Relaxed point defects in ZnAl2Te4 (I-4)

Each is one defect in a periodic cell, named by the atoms that it adds and removes. Nearby atoms may have rearranged, and its site needn't be the most stable one. Unless it was free, the lattice is the bulk crystal's, which may come from another functional.

One Te vacancy (Al16Te31Zn8, charge +2), relaxed in r2SCAN+rVV10:
55
Lattice="-11.9974 0 0 0 -11.9974 0 -5.9987 -5.9987 11.8325" pbc="T T T"
Al -3.03 -9.051 0.018
Al -8.95 -3.035 0.034
Al -3.032 -3.049 0.013
Zn -5.911 -0.088 0.07
Te -1.548 -7.435 1.487
Te -4.378 -10.606 1.624
Te -7.589 -7.399 1.616
Te -10.365 -4.588 1.61
Te -4.407 -4.596 1.614
Te -1.63 -1.458 1.607
Te -7.602 -1.415 1.586
Al -5.979 -9.025 2.976
Al -11.972 -3.013 2.97
Al -6.014 -3.004 2.96
Al -12.392 -8.654 3.411
Te -10.417 -13.362 4.303
Te -7.621 -10.578 4.309
Te -4.431 -7.392 4.33
Te -13.561 -4.587 4.35
Te -4.449 -13.422 4.356
Te -13.613 -10.653 4.386
Te -10.413 -7.391 4.401
Te -7.566 -4.595 4.354
Zn -8.989 -14.968 5.885
Al -6.035 -11.996 5.887
Zn -3.056 -8.975 5.942
Al -6 -6 5.924
Zn -2.999 -2.998 5.913
Al -11.947 -12.018 5.956
Zn -8.973 -9.037 5.972
Al -11.996 -5.93 5.974
Te -13.395 -13.58 7.493
Te -7.398 -13.573 7.487
Te -10.587 -10.425 7.526
Te -4.657 -10.399 7.473
Te -13.394 -7.576 7.486
Te -7.386 -7.582 7.506
Te -10.586 -4.352 7.504
Te -4.603 -4.408 7.486
Al -14.998 -11.951 8.786
Al -15.014 -5.992 8.813
Al -9.005 -5.985 8.823
Al -8.984 -12.013 8.882
Te -16.545 -13.583 10.219
Te -13.424 -10.416 10.242
Te -16.477 -7.655 10.227
Te -10.535 -7.596 10.244
Te -13.341 -16.539 10.256
Te -7.418 -16.406 10.252
Te -10.559 -13.593 10.286
Te -7.423 -10.408 10.271
Al -14.526 -14.629 11.425
Zn -6.355 -6.433 11.468
Zn -11.965 -11.957 11.83
Zn -17.914 -11.927 11.817

One Te vacancy (Al16Te31Zn8, charge -2), relaxed in r2SCAN+rVV10:
55
Lattice="-11.9974 0 0 0 -11.9974 0 -5.9987 -5.9987 11.8325" pbc="T T T"
Al -2.958 -9.009 0.024
Al -2.976 -2.914 0.023
Zn -6.099 -6.1 0.087
Al -9.941 -9.597 0.454
Te -1.435 -1.322 1.427
Te -7.714 -7.588 1.523
Te -4.415 -4.549 1.547
Te -4.398 -10.573 1.591
Te -1.513 -7.481 1.6
Te -10.415 -4.589 1.565
Te -7.599 -1.436 1.554
Al -11.441 -8.929 2.639
Al -6.037 -8.956 2.899
Al -12.019 -2.957 2.878
Al -5.982 -2.978 2.947
Te -13.257 -10.443 4.17
Te -10.434 -13.407 4.32
Te -4.406 -13.379 4.329
Te -7.583 -10.549 4.347
Te -13.561 -4.56 4.309
Te -4.435 -7.44 4.354
Te -10.337 -7.262 4.425
Te -7.529 -4.569 4.354
Zn -14.86 -9.051 5.795
Al -12.003 -11.971 5.872
Al -6.012 -11.994 5.896
Zn -8.997 -8.95 5.938
Al -12.003 -5.954 5.921
Al -5.979 -6.009 5.931
Zn -9.015 -2.998 5.913
Zn -2.993 -3.001 5.904
Te -4.49 -10.485 7.427
Te -13.401 -13.563 7.477
Te -7.404 -13.573 7.481
Te -10.576 -10.445 7.483
Te -13.373 -7.574 7.464
Te -7.403 -7.549 7.534
Te -4.548 -4.459 7.494
Te -10.656 -4.363 7.524
Al -9.012 -12.021 8.894
Al -14.947 -6.043 8.921
Al -9.061 -5.975 8.864
Al -15.044 -12.115 8.967
Te -7.493 -16.43 10.231
Te -16.573 -7.665 10.2
Te -10.566 -13.593 10.316
Te -13.452 -10.479 10.283
Te -7.474 -10.384 10.25
Te -10.613 -7.562 10.277
Te -16.648 -13.666 10.366
Te -13.749 -16.362 10.53
Zn -17.409 -17.556 11.695
Zn -12.046 -17.907 11.804
Zn -6.054 -11.99 11.807
Al -15.015 -9.018 11.816

One Te vacancy (Al16Te31Zn8, charge +1, atomic moments summing to 0.3 μB), relaxed in r2SCAN+rVV10:
55
Lattice="-11.9974 0 0 0 -11.9974 0 -5.9987 -5.9987 11.8325" pbc="T T T"
Al -3 -9.018 0.02
Zn -11.951 -5.965 0.003
Zn -5.947 -5.961 0.004
Al -3.026 -3.053 0.013
Al -8.949 -3.037 0.024
Zn -5.908 -0.082 0.058
Te -1.57 -7.416 1.473
Te -4.37 -10.599 1.601
Te -7.577 -7.408 1.615
Te -10.366 -4.586 1.591
Te -4.413 -4.577 1.628
Te -1.616 -1.46 1.6
Te -7.603 -1.409 1.574
Al -5.966 -9.037 2.977
Al -11.955 -3.009 2.972
Al -6.018 -2.986 2.971
Al -12.764 -8.239 3.857
Te -10.409 -13.365 4.313
Te -13.583 -10.674 4.336
Te -7.598 -10.596 4.314
Te -10.328 -7.408 4.33
Te -13.538 -4.585 4.344
Te -4.436 -13.413 4.352
Te -4.418 -7.43 4.357
Te -7.564 -4.587 4.359
Zn -9.006 -14.982 5.903
Al -11.978 -12.003 5.931
Al -6.027 -12.01 5.9
Zn -14.998 -9.065 5.925
Zn -8.979 -9.017 5.938
Al -11.951 -6.03 5.887
Al -5.995 -6.011 5.914
Zn -14.985 -3.003 5.903
Te -13.4 -13.583 7.493
Te -7.397 -13.589 7.494
Te -10.583 -10.427 7.498
Te -4.661 -10.415 7.485
Te -13.377 -7.6 7.486
Te -7.388 -7.577 7.502
Te -10.603 -4.398 7.476
Te -4.592 -4.42 7.474
Al -15.01 -11.97 8.797
Al -14.991 -6.009 8.789
Al -9.007 -5.983 8.823
Al -8.991 -12.009 8.867
Te -13.335 -16.549 10.236
Te -7.413 -16.405 10.242
Te -16.541 -13.599 10.236
Te -13.421 -10.43 10.242
Te -16.469 -7.65 10.215
Te -10.537 -7.607 10.244
Te -10.56 -13.591 10.271
Te -7.428 -10.412 10.262
Al -14.498 -14.624 11.408
Zn -6.356 -6.432 11.452

One Al vacancy (Al15Te32Zn8, charge -3), relaxed in r2SCAN+rVV10:
55
Lattice="-11.9974 0 0 0 -11.9974 0 -5.9987 -5.9987 11.8325" pbc="T T T"
Zn -12.009 -12 0.036
Zn -5.997 -11.992 0.001
Al -9.036 -9.01 0.003
Al -3.011 -8.959 -0.001
Zn -11.999 -6.004 0.008
Al -8.995 -3.027 0.002
Al -2.971 -2.995 0
Te -10.433 -10.552 1.601
Te -4.38 -10.573 1.575
Te -7.567 -7.451 1.551
Te -1.592 -7.415 1.572
Te -10.396 -4.596 1.565
Te -4.427 -4.556 1.556
Te -1.567 -1.469 1.601
Te -7.6 -1.429 1.571
Al -12.097 -9.033 3.05
Al -5.985 -9.017 2.968
Al -11.893 -2.982 3.044
Al -6.008 -2.989 2.973
Te -7.573 -10.569 4.349
Te -4.431 -13.421 4.352
Te -10.563 -13.346 4.43
Te -13.432 -10.653 4.449
Te -10.437 -7.402 4.35
Te -4.438 -7.417 4.359
Te -13.567 -4.59 4.352
Te -7.565 -4.579 4.362
Zn -9.066 -14.882 5.808
Zn -14.931 -9.104 5.809
Al -6.003 -11.997 5.912
Al -12.004 -6.003 5.92
Al -5.998 -5.999 5.915
Zn -14.903 -14.936 6.004
Zn -9.087 -9.045 6.002
Te -13.365 -13.473 7.416
Te -10.63 -10.509 7.403
Te -7.409 -13.565 7.478
Te -4.594 -10.43 7.475
Te -13.412 -7.591 7.482
Te -7.407 -7.563 7.482
Te -10.579 -4.419 7.469
Te -4.583 -4.433 7.473
Al -14.991 -12.114 8.78
Al -9.016 -11.878 8.77
Al -14.975 -5.995 8.846
Al -9.018 -6.002 8.85
Te -10.527 -13.541 10.225
Te -13.482 -10.443 10.232
Te -13.433 -16.393 10.266
Te -7.46 -16.421 10.278
Te -16.6 -13.597 10.274
Te -7.408 -10.409 10.277
Te -16.543 -7.561 10.277
Te -10.567 -7.594 10.266
Zn -11.999 -11.993 11.784

One Al vacancy (Al15Te32Zn8, charge -2, atomic moments summing to 0.6 μB), relaxed in r2SCAN+rVV10:
55
Lattice="-11.9974 0 0 0 -11.9974 0 -5.9987 -5.9987 11.8325" pbc="T T T"
Zn -12.008 -11.999 0.024
Al -9.031 -9.001 -0.001
Zn -0.009 -5.996 0.01
Al -2.98 -2.995 0.01
Zn -6.007 -0.003 0.005
Te -7.576 -7.437 1.548
Te -4.381 -10.575 1.576
Te -10.435 -10.549 1.591
Te -1.597 -7.426 1.571
Te -10.416 -4.569 1.58
Te -4.422 -4.564 1.564
Te -7.613 -1.434 1.582
Te -1.574 -1.445 1.603
Al -12.072 -9.018 3.042
Al -5.995 -9.009 2.954
Al -5.999 -2.991 2.973
Al -11.928 -2.961 3.061
Te -7.574 -10.576 4.34
Te -10.424 -7.382 4.341
Te -4.437 -7.42 4.349
Te -4.423 -13.416 4.355
Te -13.573 -4.587 4.352
Te -7.559 -4.594 4.351
Te -10.497 -13.349 4.458
Te -13.361 -10.637 4.537
Zn -9.024 -14.94 5.841
Zn -2.958 -9.085 5.822
Al -6 -11.996 5.91
Al -12.003 -5.997 5.918
Al -5.999 -6.01 5.92
Zn -14.934 -14.962 6
Zn -9.051 -9.017 5.963
Te -10.641 -10.503 7.349
Te -13.368 -13.498 7.401
Te -7.399 -13.571 7.48
Te -4.598 -10.424 7.474
Te -13.413 -7.582 7.478
Te -7.407 -7.576 7.492
Te -10.59 -4.419 7.481
Te -4.598 -4.438 7.484
Al -14.981 -12.092 8.768
Al -9.022 -11.915 8.766
Al -14.985 -5.999 8.854
Al -9.021 -6.007 8.852
Te -10.547 -13.548 10.221
Te -13.473 -10.435 10.228
Te -13.434 -16.4 10.267
Te -7.461 -16.424 10.271
Te -16.583 -13.576 10.272
Te -7.434 -10.41 10.266
Te -16.555 -7.572 10.272
Te -10.579 -7.616 10.253
Al -9.014 -14.964 11.822
Zn -12 -11.988 11.788
Al -15.001 -9.024 11.83

One interstitial Te atom (Al16Te33Zn8, charge -2), loosely relaxed in r2SCAN+rVV10:
57
Lattice="-11.9974 0 0 0 -11.9974 0 -5.9987 -5.9987 11.8325" pbc="T T T"
Al -9.363 -2.975 0.257
Te -10.553 -5.008 1.42
Te -1.713 -1.436 1.383
Te -10.48 -10.656 1.491
Te -1.689 -7.553 1.514
Te -4.446 -4.636 1.506
Te -7.545 -1.477 1.533
Te -4.462 -10.666 1.573
Te -7.642 -7.496 1.557
Al -11.241 -2.408 2.021
Al -12.06 -9.095 2.91
Al -6.008 -9.027 2.927
Al -6 -3.048 2.917
Te -13.556 -10.723 4.333
Te -7.612 -4.618 4.308
Te -4.457 -13.496 4.392
Te -7.555 -10.534 4.395
Te -10.568 -7.473 4.358
Te -4.454 -7.469 4.355
Te -14.064 -4.98 4.435
Te -9.84 -12.917 4.523
Te -12.014 -2.933 4.463
Zn -8.941 -14.973 5.94
Al -11.941 -12.171 5.887
Al -6.024 -12.048 5.935
Zn -14.982 -9.112 5.9
Al -12.198 -6.069 5.913
Al -6.078 -6.074 5.896
Zn -9.163 -9.055 5.958
Zn -3.124 -3.134 6.036
Te -10.642 -4.481 7.402
Te -13.489 -13.596 7.532
Te -4.621 -10.465 7.478
Te -7.495 -7.642 7.458
Te -7.359 -13.592 7.593
Te -10.733 -10.447 7.569
Te -13.458 -7.707 7.552
Te -4.756 -4.541 7.571
Al -9.097 -12.044 8.842
Al -9.085 -6.038 8.81
Al -15.022 -12 8.93
Al -15.077 -6.111 8.871
Te -16.573 -13.759 10.137
Te -13.479 -16.51 10.237
Te -7.588 -16.386 10.181
Te -10.685 -13.619 10.245
Te -7.495 -10.517 10.213
Te -16.683 -7.662 10.182
Te -10.624 -7.643 10.167
Te -13.615 -10.344 10.377
Zn -6.106 -12.259 11.661
Al -9.048 -9.054 11.742
Zn -6.131 -6.022 11.672
Al -15.031 -15.073 11.808
Al -9.149 -15.069 11.812
Zn -12.128 -11.983 11.784
Zn -11.989 -6.092 11.786

One interstitial Te atom (Al16Te33Zn8, charge -1, atomic moments summing to 0.4 μB), relaxed in r2SCAN+rVV10:
57
Lattice="-11.9974 0 0 0 -11.9974 0 -5.9987 -5.9987 11.8325" pbc="T T T"
Te -10.407 -4.767 1.415
Te -1.708 -1.385 1.417
Te -10.479 -10.623 1.501
Te -7.64 -7.471 1.548
Te -1.661 -7.519 1.534
Te -4.457 -4.622 1.515
Te -7.614 -1.519 1.502
Te -4.463 -10.645 1.572
Al -11.32 -2.373 2.171
Al -12.058 -9.076 2.938
Al -6.033 -9.032 2.928
Al -6.037 -3.065 2.932
Te -13.576 -10.708 4.338
Te -10.566 -7.424 4.336
Te -7.623 -4.643 4.33
Te -4.48 -13.493 4.366
Te -9.917 -13 4.447
Te -7.584 -10.565 4.357
Te -4.487 -7.49 4.377
Te -14.154 -5.054 4.463
Te -12.129 -3.053 4.53
Zn -8.956 -14.999 5.945
Al -11.978 -12.185 5.872
Al -6.042 -12.045 5.919
Zn -14.979 -9.096 5.921
Zn -9.15 -9.039 5.913
Al -12.206 -6.054 5.915
Al -6.092 -6.08 5.93
Zn -3.197 -3.149 6.026
Te -10.639 -4.496 7.428
Te -13.519 -13.638 7.505
Te -10.696 -10.474 7.508
Te -4.628 -10.472 7.471
Te -7.508 -7.659 7.474
Te -7.366 -13.602 7.573
Te -13.441 -7.708 7.569
Te -4.783 -4.54 7.613
Al -9.07 -12.039 8.841
Al -9.09 -6.053 8.839
Al -15.056 -12.052 8.884
Al -15.068 -6.105 8.862
Te -13.492 -16.485 10.229
Te -7.564 -16.396 10.178
Te -16.617 -13.693 10.222
Te -10.643 -13.64 10.226
Te -13.446 -10.453 10.201
Te -7.498 -10.476 10.232
Te -16.639 -7.662 10.236
Te -10.644 -7.638 10.214
Zn -6.111 -5.997 11.704
Al -15.03 -15.053 11.809
Al -9.106 -15.063 11.81
Zn -6.086 -12.119 11.75
Zn -12.058 -12.042 11.791
Al -15.057 -9.104 11.781
Al -9.047 -9.028 11.773
Zn -12.033 -6.052 11.798

One interstitial Zn atom (Al16Te32Zn9, charge +2), relaxed in r2SCAN+rVV10:
57
Lattice="-11.9974 0 0 0 -11.9974 0 -5.9987 -5.9987 11.8325" pbc="T T T"
Te -1.443 -7.497 1.421
Te -4.513 -4.458 1.424
Te -7.598 -7.395 1.549
Te -7.58 -1.381 1.539
Te -10.374 -10.576 1.55
Te -4.368 -10.572 1.553
Te -10.347 -4.562 1.562
Te -1.584 -1.388 1.558
Al -6.024 -9.026 2.853
Zn -2.98 -5.984 2.908
Al -11.928 -2.936 2.862
Al -11.918 -9.039 3.003
Al -6.037 -2.912 2.998
Te -10.404 -13.385 4.32
Te -4.409 -13.351 4.314
Te -13.549 -10.595 4.315
Te -7.549 -10.565 4.32
Te -10.396 -7.376 4.319
Te -7.564 -4.57 4.312
Te -4.489 -7.495 4.438
Te -13.47 -4.465 4.437
Zn -8.985 -14.974 5.896
Al -11.969 -11.99 5.903
Al -5.987 -11.963 5.907
Zn -8.967 -8.982 5.89
Zn -3.063 -14.887 5.959
Zn -14.889 -9.062 5.964
Al -11.932 -6.051 5.959
Al -6.029 -5.905 5.95
Te -13.37 -13.558 7.483
Te -7.379 -13.561 7.464
Te -10.577 -10.391 7.454
Te -4.581 -10.393 7.481
Te -13.38 -7.568 7.508
Te -7.371 -7.563 7.469
Te -10.575 -4.403 7.471
Te -4.574 -4.391 7.494
Al -14.977 -11.977 8.839
Al -8.978 -11.971 8.813
Al -8.969 -5.979 8.836
Al -14.978 -5.976 8.878
Te -13.402 -16.374 10.242
Te -7.407 -16.379 10.224
Te -16.545 -13.57 10.22
Te -10.554 -13.566 10.198
Te -13.417 -10.377 10.221
Te -7.405 -10.38 10.209
Te -16.557 -7.57 10.243
Te -10.544 -7.563 10.222
Al -9.046 -15.027 11.743
Zn -12.068 -12.062 11.717
Zn -17.883 -11.882 11.729
Zn -5.982 -17.971 11.8
Al -14.992 -14.985 11.804
Al -14.971 -8.966 11.805
Al -8.915 -8.92 11.75
Zn -11.976 -5.979 11.793

One interstitial Al atom (Al17Te32Zn8, charge +3), loosely relaxed in r2SCAN+rVV10:
57
Lattice="-11.9974 0 0 0 -11.9974 0 -5.9987 -5.9987 11.8325" pbc="T T T"
Te -1.452 -7.501 1.404
Te -4.521 -4.472 1.406
Te -10.389 -10.579 1.537
Te -4.372 -10.59 1.541
Te -7.625 -7.401 1.531
Te -10.346 -4.58 1.542
Te -7.578 -1.391 1.516
Te -1.599 -1.388 1.531
Al -6.055 -9.052 2.8
Al -11.925 -2.93 2.803
Al -2.988 -5.989 2.903
Al -11.912 -9.063 3.021
Al -6.069 -2.908 3.013
Te -10.418 -13.41 4.299
Te -4.417 -13.353 4.293
Te -13.566 -10.614 4.295
Te -7.562 -10.563 4.301
Te -10.391 -7.381 4.297
Te -7.588 -4.589 4.292
Te -4.493 -7.512 4.424
Te -13.481 -4.468 4.428
Al -11.973 -12.003 5.88
Al -6.002 -11.967 5.885
Zn -8.973 -8.985 5.884
Zn -8.999 -2.987 5.888
Zn -3.11 -14.862 5.979
Zn -14.855 -9.101 5.981
Al -11.922 -6.098 5.961
Al -6.055 -5.885 5.951
Te -7.382 -13.576 7.44
Te -10.585 -10.401 7.433
Te -13.369 -13.572 7.465
Te -4.589 -10.404 7.461
Te -13.379 -7.587 7.514
Te -7.372 -7.567 7.456
Te -10.596 -4.416 7.453
Te -4.589 -4.396 7.495
Al -14.982 -11.99 8.819
Al -8.985 -11.987 8.779
Al -8.98 -5.986 8.823
Al -14.987 -5.988 8.868
Te -13.409 -16.387 10.224
Te -7.415 -16.382 10.21
Te -16.562 -13.585 10.195
Te -10.565 -13.575 10.171
Te -13.42 -10.386 10.2
Te -7.415 -10.386 10.168
Te -16.569 -7.582 10.225
Te -10.558 -7.585 10.195
Al -9.084 -15.052 11.712
Zn -12.11 -12.109 11.674
Zn -17.855 -11.855 11.668
Al -8.897 -8.916 11.706
Al -15.005 -15.003 11.78
Al -14.976 -8.973 11.783
Zn -11.975 -5.992 11.764
Zn -5.983 -5.975 11.777

One interstitial Al atom (Al17Te32Zn8, charge +2, atomic moments summing to 0.4 μB), relaxed in r2SCAN+rVV10:
57
Lattice="-11.9974 0 0 0 -11.9974 0 -5.9987 -5.9987 11.8325" pbc="T T T"
Te -1.444 -7.527 1.301
Te -10.388 -10.574 1.519
Te -4.402 -10.584 1.534
Te -7.636 -7.409 1.523
Te -10.361 -4.548 1.538
Te -4.437 -4.547 1.498
Te -7.563 -1.422 1.522
Te -1.582 -1.367 1.523
Al -6.139 -9.107 2.826
Al -11.85 -2.826 2.831
Al -11.946 -9.038 2.961
Al -6.029 -2.951 2.999
Al -2.847 -6.095 3.101
Te -10.322 -13.312 4.309
Te -4.431 -13.348 4.297
Te -13.567 -10.595 4.285
Te -7.639 -10.649 4.301
Te -10.424 -7.38 4.283
Te -7.596 -4.578 4.298
Te -4.649 -7.611 4.43
Te -13.366 -4.275 4.45
Zn -8.993 -14.964 5.9
Al -11.971 -11.99 5.868
Al -6.019 -11.97 5.895
Zn -14.913 -9.073 5.94
Zn -8.996 -8.998 5.858
Al -11.943 -6.025 5.919
Al -6.085 -5.932 5.935
Zn -3.092 -14.837 5.977
Te -10.597 -10.394 7.442
Te -13.399 -7.556 7.448
Te -7.391 -7.603 7.446
Te -4.586 -4.418 7.446
Te -13.355 -13.564 7.466
Te -7.381 -13.571 7.471
Te -4.582 -10.412 7.462
Te -10.575 -4.424 7.46
Al -14.958 -11.982 8.82
Al -8.995 -11.978 8.793
Al -14.989 -5.987 8.848
Al -8.994 -6.035 8.822
Te -13.413 -16.391 10.215
Te -7.438 -16.412 10.181
Te -16.547 -13.571 10.179
Te -10.585 -13.569 10.172
Te -13.399 -10.385 10.216
Te -7.42 -10.369 10.173
Te -16.561 -7.582 10.216
Te -10.57 -7.611 10.231
Al -9.091 -15.068 11.687
Zn -12.062 -12.081 11.733
Zn -17.859 -11.849 11.659
Al -15.008 -14.994 11.767
Al -14.967 -8.977 11.776
Al -8.912 -8.948 11.763
Zn -11.988 -5.999 11.773
Zn -5.983 -5.966 11.759

Te in place of one Zn atom (Al16Te33Zn7, charge +1, atomic moments summing to 0.6 μB), relaxed in r2SCAN+rVV10:
56
Lattice="-11.9974 0 0 0 -11.9974 0 -5.9987 -5.9987 11.8325" pbc="T T T"
Zn -5.952 -6.032 0.011
Te -11.59 -0.385 0.37
Te -1.629 -7.403 1.534
Te -10.46 -4.537 1.541
Te -7.633 -1.415 1.527
Te -4.421 -10.567 1.557
Te -7.565 -7.375 1.588
Te -4.435 -4.59 1.6
Te -10.148 -10.284 1.827
Te -1.905 -1.546 1.772
Al -6.039 -2.984 2.936
Al -5.991 -8.989 2.961
Al -12.057 -8.89 3.006
Al -12.068 -3.045 3.003
Te -10.486 -13.393 4.307
Te -4.444 -13.403 4.333
Te -13.581 -10.57 4.321
Te -4.438 -7.389 4.35
Te -7.598 -4.564 4.333
Te -7.526 -10.586 4.383
Te -10.427 -7.369 4.366
Te -13.596 -4.654 4.379
Zn -9.036 -14.975 5.884
Al -12.02 -11.984 5.908
Zn -8.996 -8.991 5.906
Zn -2.991 -8.973 5.899
Al -6.025 -5.981 5.9
Zn -3.003 -3 5.89
Al -5.992 -12.012 5.957
Al -11.976 -5.973 5.954
Te -13.402 -13.587 7.465
Te -7.436 -13.589 7.497
Te -10.604 -10.41 7.462
Te -4.557 -10.435 7.485
Te -13.361 -7.59 7.485
Te -7.419 -7.553 7.481
Te -10.599 -4.371 7.507
Te -4.614 -4.4 7.466
Al -9.024 -11.988 8.848
Al -14.961 -5.96 8.764
Al -14.966 -12.014 8.866
Al -9.003 -5.965 8.857
Te -16.442 -7.824 9.961
Te -7.417 -16.371 10.227
Te -16.587 -13.562 10.243
Te -10.573 -13.592 10.235
Te -7.468 -10.384 10.248
Te -10.595 -7.554 10.232
Te -13.471 -16.407 10.262
Te -13.362 -10.465 10.25
Zn -12.011 -17.985 11.821
Al -9.014 -15.006 11.804
Al -14.952 -14.876 11.792
Zn -6.032 -11.981 11.808
Al -14.942 -9.071 11.788
Al -9.109 -9.046 11.791

Zn in place of one Te atom (Al16Te31Zn9, charge +2), loosely relaxed in r2SCAN+rVV10:
56
Lattice="-11.9974 0 0 0 -11.9974 0 -5.9987 -5.9987 11.8325" pbc="T T T"
Al -3.007 -9.007 0.033
Zn -11.974 -6.013 0.018
Al -9.001 -3.024 0.019
Zn -5.94 -0.048 0.051
Te -4.403 -10.586 1.607
Te -1.444 -7.572 1.579
Te -7.608 -7.384 1.586
Te -10.402 -4.59 1.596
Te -4.422 -4.525 1.586
Te -7.651 -1.382 1.569
Te -1.66 -1.427 1.641
Zn -10.581 -11.351 2.378
Al -6.01 -9.014 2.947
Al -12.053 -3.062 2.938
Al -11.931 -9.199 2.982
Al -6.04 -2.964 2.974
Te -10.514 -13.391 4.327
Te -7.652 -10.558 4.311
Te -10.438 -7.485 4.32
Te -4.458 -7.378 4.286
Te -13.608 -4.617 4.341
Te -7.592 -4.594 4.327
Te -4.477 -13.393 4.372
Te -13.625 -10.616 4.396
Zn -3.012 -14.99 5.909
Al -6.057 -11.966 5.903
Zn -3.034 -8.927 5.885
Al -12.01 -6.03 5.882
Al -6.012 -6.004 5.903
Zn -8.925 -3.005 5.926
Al -12.05 -11.974 5.984
Zn -9.007 -8.975 5.957
Te -4.635 -10.349 7.449
Te -10.591 -4.419 7.433
Te -13.42 -13.588 7.522
Te -7.409 -13.547 7.505
Te -10.603 -10.411 7.511
Te -13.411 -7.586 7.483
Te -7.388 -7.572 7.508
Te -4.627 -4.403 7.468
Al -15.02 -11.931 8.79
Al -15.032 -5.989 8.797
Al -9.016 -11.988 8.891
Al -8.981 -5.974 8.853
Te -13.362 -16.517 10.228
Te -16.566 -13.581 10.194
Te -13.45 -10.38 10.236
Te -10.556 -7.574 10.236
Te -7.404 -16.385 10.298
Te -10.563 -13.579 10.3
Te -7.418 -10.429 10.29
Te -16.543 -7.528 10.332
Al -14.583 -14.648 11.431
Zn -11.978 -11.924 11.814
Al -9.013 -8.998 11.806
Zn -6.145 -6.118 11.81

Zn in place of one Te atom (Al16Te31Zn9, charge -2), relaxed in r2SCAN+rVV10:
56
Lattice="-11.9974 0 0 0 -11.9974 0 -5.9987 -5.9987 11.8325" pbc="T T T"
Al -2.916 -9.027 0.016
Zn -11.998 -6.11 0.028
Al -3.026 -3.034 0.015
Zn -11.7 -12.098 0.21
Al -8.943 -9.221 0.209
Zn -10.518 -10.525 1.46
Te -1.658 -1.463 1.543
Te -7.648 -1.391 1.507
Te -4.43 -10.558 1.56
Te -1.533 -7.523 1.642
Te -7.536 -7.376 1.557
Te -10.43 -4.553 1.559
Te -4.439 -4.581 1.59
Al -5.993 -8.946 2.94
Al -12.055 -2.986 2.919
Al -6.056 -2.975 2.903
Al -11.844 -9.23 2.978
Te -4.482 -13.401 4.316
Te -10.506 -13.338 4.296
Te -7.611 -10.532 4.309
Te -7.597 -4.554 4.341
Te -13.666 -10.56 4.44
Te -10.489 -7.363 4.38
Te -4.433 -7.406 4.402
Te -13.57 -4.584 4.362
Zn -9.054 -14.939 5.875
Al -12.078 -11.98 5.926
Al -6.051 -11.991 5.885
Zn -9.041 -8.932 5.895
Al -6.024 -5.973 5.922
Zn -3.032 -2.989 5.894
Zn -15.041 -9.001 6.014
Al -11.996 -5.972 5.955
Te -13.444 -13.578 7.505
Te -7.407 -13.597 7.471
Te -4.658 -10.473 7.523
Te -10.58 -10.448 7.474
Te -13.398 -7.559 7.513
Te -7.433 -7.547 7.493
Te -10.584 -4.385 7.503
Te -4.595 -4.421 7.492
Al -15.061 -12.05 8.924
Al -8.988 -12.018 8.862
Al -14.988 -6.002 8.905
Al -8.989 -5.949 8.908
Te -16.571 -7.687 10.133
Te -13.374 -16.385 10.179
Te -13.435 -10.436 10.244
Te -7.377 -16.504 10.343
Te -10.518 -13.597 10.287
Te -7.446 -10.462 10.305
Te -10.562 -7.602 10.251
Te -16.494 -13.673 10.362
Zn -11.976 -12.004 11.816
Al -15.029 -9.007 11.772
Zn -12.01 -5.973 11.768

Zn in place of one Te atom (Al16Te31Zn9, charge -4), loosely relaxed in r2SCAN+rVV10:
56
Lattice="-11.9974 0 0 0 -11.9974 0 -5.9987 -5.9987 11.8325" pbc="T T T"
Zn -6.039 -6.025 0.042
Al -3.013 -3.005 0.044
Zn -11.446 -11.37 0.422
Al -9.503 -9.483 0.45
Te -4.437 -10.542 1.527
Te -7.628 -7.484 1.487
Te -10.45 -4.577 1.532
Te -1.563 -1.423 1.477
Te -1.555 -7.507 1.571
Te -4.372 -4.642 1.604
Te -7.613 -1.416 1.566
Zn -9.729 -11.245 2.24
Al -11.513 -9.483 2.284
Al -6.039 -8.939 2.877
Al -12.073 -2.999 2.882
Al -6.005 -3.028 2.915
Te -4.472 -13.395 4.329
Te -13.559 -10.521 4.28
Te -10.548 -7.407 4.286
Te -7.597 -4.588 4.333
Te -10.503 -13.44 4.365
Te -7.576 -10.54 4.353
Te -4.467 -7.432 4.375
Te -13.572 -4.576 4.369
Zn -9.087 -8.871 5.831
Zn -3.023 -14.977 5.913
Al -6.006 -11.96 5.931
Al -12.127 -11.942 5.852
Zn -14.972 -9.072 5.89
Al -11.957 -6.015 5.906
Al -6.031 -6.002 5.917
Zn -9.031 -3.019 5.939
Te -10.593 -10.445 7.415
Te -7.406 -13.575 7.483
Te -13.453 -13.524 7.498
Te -4.618 -10.393 7.518
Te -13.428 -7.559 7.465
Te -7.474 -7.539 7.495
Te -4.594 -4.451 7.48
Te -10.646 -4.395 7.536
Al -9.028 -11.998 8.841
Al -15.061 -11.984 8.946
Al -14.976 -6.017 8.921
Al -9.042 -5.95 8.927
Te -10.603 -13.558 10.234
Te -7.484 -10.413 10.248
Te -7.459 -16.445 10.302
Te -13.554 -16.329 10.281
Te -16.507 -13.606 10.315
Te -13.44 -10.374 10.298
Te -10.606 -7.593 10.296
Te -16.627 -7.495 10.303
Zn -12.085 -17.898 11.753
Al -8.98 -14.95 11.797
Zn -6.058 -12.096 11.776
Al -15.083 -8.953 11.797
